Relaxed surfaces of Zn5CuPd3 (P-31m)

Miller indices refer to the conventional cell with roughly a = 7.4 Å, c = 5.2 Å. A slab's termination, or an adsorbate's site, needn't be the most stable one. Unless it was free, the lattice is the bulk crystal's, which may come from another functional.

A (10-10) slab (4 Cu, 12 Pd and 20 Zn atoms), relaxed in r2SCAN with the first 12 atoms held:
36
Lattice="5.2243 0 0 0 7.3777 0 0 0 24.9633" pbc="T T F"
Zn 0.885 2.427 11.343
Zn 4.339 4.951 11.343
Cu 0 0 11.4
Zn 2.612 0 11.4
Pd 3.532 2.479 11.434
Pd 1.692 4.899 11.434
Zn 4.339 1.165 13.529
Pd 1.692 1.269 13.529
Zn 0 3.689 13.529
Zn 2.612 3.689 13.529
Pd 3.532 6.108 13.529
Zn 0.885 6.213 13.529
Zn 2.612 0 7.042
Zn 0 0 7.079
Zn 1.066 2.509 7.081
Zn 4.159 4.868 7.081
Pd 3.716 2.338 7.266
Pd 1.508 5.04 7.266
Cu 0 3.689 9.247
Zn 2.612 3.689 9.232
Pd 1.764 1.221 9.253
Pd 3.461 6.157 9.253
Zn 4.41 1.21 9.382
Zn 0.815 6.168 9.382
Zn 2.612 0 15.636
Pd 3.56 2.46 15.643
Pd 1.664 4.917 15.643
Cu 0 0 15.666
Zn 0.909 2.432 15.66
Zn 4.315 4.946 15.66
Cu 0 3.689 17.632
Pd 1.697 1.227 17.702
Pd 3.528 6.151 17.702
Zn 4.339 1.242 17.847
Zn 2.612 3.689 17.817
Zn 0.885 6.136 17.847

A (10-10) slab (4 Cu, 12 Pd and 20 Zn atoms), relaxed in r2SCAN with the first 12 atoms held:
36
Lattice="5.2243 0 0 0 7.3777 0 0 0 25.0413" pbc="T T F"
Pd 1.692 1.21 11.421
Pd 3.532 6.168 11.421
Zn 4.339 1.262 11.512
Cu 0 3.689 11.456
Zn 2.612 3.689 11.456
Zn 0.885 6.116 11.512
Zn 0.885 2.427 13.529
Zn 4.339 4.951 13.529
Cu 0 0 13.586
Zn 2.612 0 13.586
Pd 3.532 2.479 13.62
Pd 1.692 4.899 13.62
Zn 4.178 1.306 7.033
Zn 1.046 6.071 7.033
Zn 2.612 3.689 7.167
Pd 1.536 1.252 7.317
Cu 0 3.689 7.327
Pd 3.689 6.126 7.317
Zn 0 0 9.265
Zn 2.612 0 9.288
Pd 3.521 2.412 9.337
Pd 1.703 4.966 9.337
Zn 0.879 2.534 9.388
Zn 4.345 4.844 9.388
Zn 4.345 1.155 15.653
Pd 1.703 1.277 15.705
Pd 3.521 6.101 15.705
Zn 0.879 6.223 15.653
Zn 0 3.689 15.776
Zn 2.612 3.689 15.753
Cu 0 0 17.714
Pd 3.689 2.437 17.724
Pd 1.536 4.941 17.724
Zn 2.612 0 17.875
Zn 1.046 2.383 18.009
Zn 4.178 4.995 18.009

A (11-22) slab (10 Cu, 30 Pd and 50 Zn atoms), relaxed in r2SCAN with the first 18 atoms held:
90
Lattice="9.0401 0 0 0 12.7786 0 0 0 22.9103" pbc="T T F"
Zn 4.568 0 11.406
Pd 9.031 2.095 11.404
Zn 7.571 4.203 11.448
Pd 8.982 6.389 11.438
Zn 7.571 8.575 11.448
Pd 9.031 10.683 11.404
Zn 1.51 0 11.455
Zn 7.491 0 11.504
Pd 3.028 2.095 11.507
Cu 6.03 2.13 11.455
Zn 4.488 4.203 11.462
Zn 1.51 4.26 11.455
Pd 3.077 6.389 11.472
Zn 6.03 6.389 11.455
Zn 1.51 8.519 11.455
Zn 4.488 8.575 11.462
Cu 6.03 10.649 11.455
Pd 3.028 10.683 11.507
Zn 7.415 0 6.97
Zn 2.925 6.389 7.008
Zn 1.601 0 7.063
Zn 4.523 0 7.112
Zn 1.459 4.133 7.149
Zn 4.489 4.241 7.116
Zn 4.489 8.537 7.116
Zn 1.459 8.645 7.149
Zn 7.589 4.271 7.202
Pd 5.94 6.389 7.244
Zn 7.589 8.508 7.202
Pd 5.966 2.161 7.277
Pd 0.182 6.389 7.292
Pd 5.966 10.618 7.277
Pd 9.032 2.013 7.361
Cu 3.061 2.115 7.37
Cu 3.061 10.664 7.37
Pd 9.032 10.766 7.361
Pd 3.008 0 9.29
Pd 6.119 0 9.309
Zn 8.965 0 9.271
Pd 2.982 4.249 9.299
Zn 4.436 6.389 9.278
Zn 7.602 6.389 9.252
Pd 2.982 8.529 9.299
Zn 1.528 2.14 9.362
Zn 4.556 2.133 9.398
Zn 7.477 2.224 9.368
Cu 0.037 4.265 9.355
Pd 6.016 4.341 9.365
Zn 1.518 6.389 9.408
Pd 6.016 8.437 9.365
Cu 0.037 8.514 9.355
Zn 1.528 10.639 9.362
Zn 4.556 10.645 9.398
Zn 7.477 10.555 9.368
Zn 1.491 2.14 13.549
Zn 7.503 2.133 13.512
Zn 4.582 2.224 13.542
Pd 6.043 4.341 13.545
Zn 1.501 6.389 13.502
Pd 6.043 8.437 13.545
Zn 1.491 10.639 13.549
Zn 4.582 10.555 13.542
Zn 7.503 10.645 13.512
Pd 0.011 0 13.62
Zn 3.094 0 13.639
Pd 5.941 0 13.601
Pd 0.037 4.249 13.611
Cu 2.982 4.265 13.555
Zn 7.623 6.389 13.632
Pd 0.037 8.529 13.611
Cu 2.982 8.514 13.555
Zn 4.457 6.389 13.659
Pd 3.028 2.013 15.549
Cu 8.998 2.115 15.54
Cu 8.998 10.664 15.54
Pd 3.028 10.766 15.549
Pd 6.093 2.161 15.633
Pd 2.837 6.389 15.618
Pd 6.093 10.618 15.633
Zn 4.47 4.271 15.708
Pd 6.119 6.389 15.666
Zn 4.47 8.508 15.708
Zn 1.418 0 15.847
Zn 7.536 0 15.798
Zn 1.56 4.133 15.761
Zn 7.57 4.241 15.794
Zn 7.57 8.537 15.794
Zn 1.56 8.645 15.761
Zn 4.644 0 15.94
Zn 0.094 6.389 15.902

A (0001) slab (8 Cu, 24 Pd and 40 Zn atoms), relaxed in r2SCAN with the first 30 atoms held:
72
Lattice="7.3777 0 0 0 12.7786 0 0 0 24.7286" pbc="T T F"
Pd 4.958 0 10.672
Pd 1.21 2.095 10.672
Pd 4.899 4.294 10.672
Pd 1.269 6.389 10.672
Pd 4.899 8.485 10.672
Pd 1.21 10.683 10.672
Zn 2.524 0 11.479
Zn 6.116 2.186 11.479
Zn 2.427 4.203 11.479
Zn 6.213 6.389 11.479
Zn 2.427 8.575 11.479
Zn 6.116 10.593 11.479
Zn 0 0 12.364
Cu 3.689 2.13 12.364
Cu 0 4.26 12.364
Zn 3.689 6.389 12.364
Cu 0 8.519 12.364
Cu 3.689 10.649 12.364
Zn 4.854 0 13.249
Zn 1.262 2.186 13.249
Zn 4.951 4.203 13.249
Zn 1.165 6.389 13.249
Zn 4.951 8.575 13.249
Zn 1.262 10.593 13.249
Pd 2.419 0 14.057
Pd 6.168 2.095 14.057
Pd 2.479 4.294 14.057
Pd 6.108 6.389 14.057
Pd 2.479 8.485 14.057
Pd 6.168 10.683 14.057
Zn 7.348 0.001 7.393
Cu 3.678 2.144 7.555
Cu 0.022 8.508 7.575
Zn 1.19 2.235 7.941
Zn 1.342 10.634 7.944
Zn 1.27 6.345 8.048
Zn 4.804 12.699 7.968
Zn 4.968 4.257 8.063
Zn 4.902 8.563 8.062
Pd 2.383 0.057 8.769
Pd 6.134 2.04 8.758
Pd 6.193 6.42 8.845
Pd 6.229 10.686 8.757
Pd 2.486 4.215 8.86
Pd 2.425 8.531 8.863
Zn 3.707 6.391 9.492
Zn 7.371 4.227 9.628
Zn 3.701 10.682 9.604
Zn -0.001 0 9.87
Zn 3.698 2.109 9.916
Zn 7.37 8.538 9.929
Zn 7.369 4.28 14.813
Zn 3.696 10.63 14.8
Zn 3.689 6.389 14.859
Zn 3.695 2.162 15.101
Zn 7.366 8.486 15.125
Zn 7.36 12.777 15.236
Pd 1.203 2.174 15.868
Pd 1.264 10.637 15.866
Pd 4.874 12.748 15.883
Pd 4.933 4.35 15.971
Pd 1.306 6.332 15.96
Pd 4.838 8.482 15.971
Zn 2.419 0.044 16.681
Zn 6.098 2.132 16.666
Zn 6.165 10.605 16.667
Zn 2.499 4.154 16.788
Zn 6.263 6.468 16.761
Zn 2.347 8.534 16.784
Cu 0.011 4.245 17.174
Cu 3.667 10.66 17.153
Zn 3.718 6.388 17.335

A (11-21) slab (8 Cu, 24 Pd and 40 Zn atoms), relaxed in r2SCAN with the first 27 atoms held:
72
Lattice="9.0401 0 0 0.0086 9.0401 0 0 0 26.254" pbc="T T F"
Zn 4.52 1.505 11.139
Zn 1.51 4.519 11.139
Zn 7.539 7.532 11.139
Pd 7.075 0.998 11.597
Pd 4.064 4.06 11.646
Pd 1.005 7.074 11.597
Zn 6.548 3.452 12.126
Zn 3.458 6.545 12.126
Zn 0.519 0.518 12.205
Cu 9.04 3.011 12.646
Zn 6.03 6.024 12.646
Cu 3.019 9.037 12.646
Zn 2.492 2.489 13.087
Zn 8.601 5.503 13.167
Zn 5.511 8.596 13.167
Pd 7.995 7.987 13.646
Pd 4.976 2.009 13.695
Pd 2.014 4.974 13.695
Zn 7.531 1.502 14.153
Zn 4.52 4.516 14.153
Zn 1.51 7.529 14.153
Pd 7.026 4.058 14.611
Pd 4.064 7.022 14.611
Pd 1.045 1.044 14.659
Zn 3.529 0.436 15.139
Zn 0.439 3.529 15.139
Zn 6.548 6.542 15.218
Zn 5.548 2.569 7.344
Zn 2.574 5.545 7.344
Pd 8.016 2.111 7.826
Pd 5.031 5.027 7.784
Pd 2.118 8.014 7.826
Zn 8.71 8.701 7.861
Zn 7.577 4.599 8.041
Zn 4.606 7.573 8.041
Zn 1.511 1.509 8.099
Pd 4.004 1.003 8.646
Pd 1.007 4.003 8.646
Pd 7.007 7 8.662
Zn 6.501 0.46 9.054
Zn 3.498 3.495 9.089
Zn 0.466 6.501 9.054
Cu 6.058 2.988 9.718
Cu 2.993 6.056 9.718
Zn 8.586 2.479 10.211
Zn 5.52 5.515 10.163
Zn 2.487 8.584 10.211
Pd 2.023 2.021 10.649
Pd 8.015 5.006 10.669
Pd 5.014 8.01 10.669
Cu 8.992 6.009 15.627
Cu 6.018 8.986 15.627
Zn 2.993 2.99 15.725
Zn 8.525 8.517 16.003
Zn 5.671 2.443 16.062
Zn 2.448 5.668 16.062
Pd 4.958 4.953 16.592
Pd 8.121 1.973 16.867
Pd 1.981 8.119 16.867
Zn 7.629 4.521 17.28
Zn 4.529 7.625 17.28
Pd 4.056 1.165 17.535
Zn 1.542 1.541 17.493
Pd 1.169 4.055 17.535
Pd 7.087 7.08 17.695
Zn 6.412 0.489 18.15
Zn 0.496 6.412 18.15
Cu 5.951 2.975 18.371
Zn 3.513 3.51 18.431
Cu 2.981 5.948 18.371
Zn 8.896 8.887 18.434
Zn 5.494 5.489 18.944
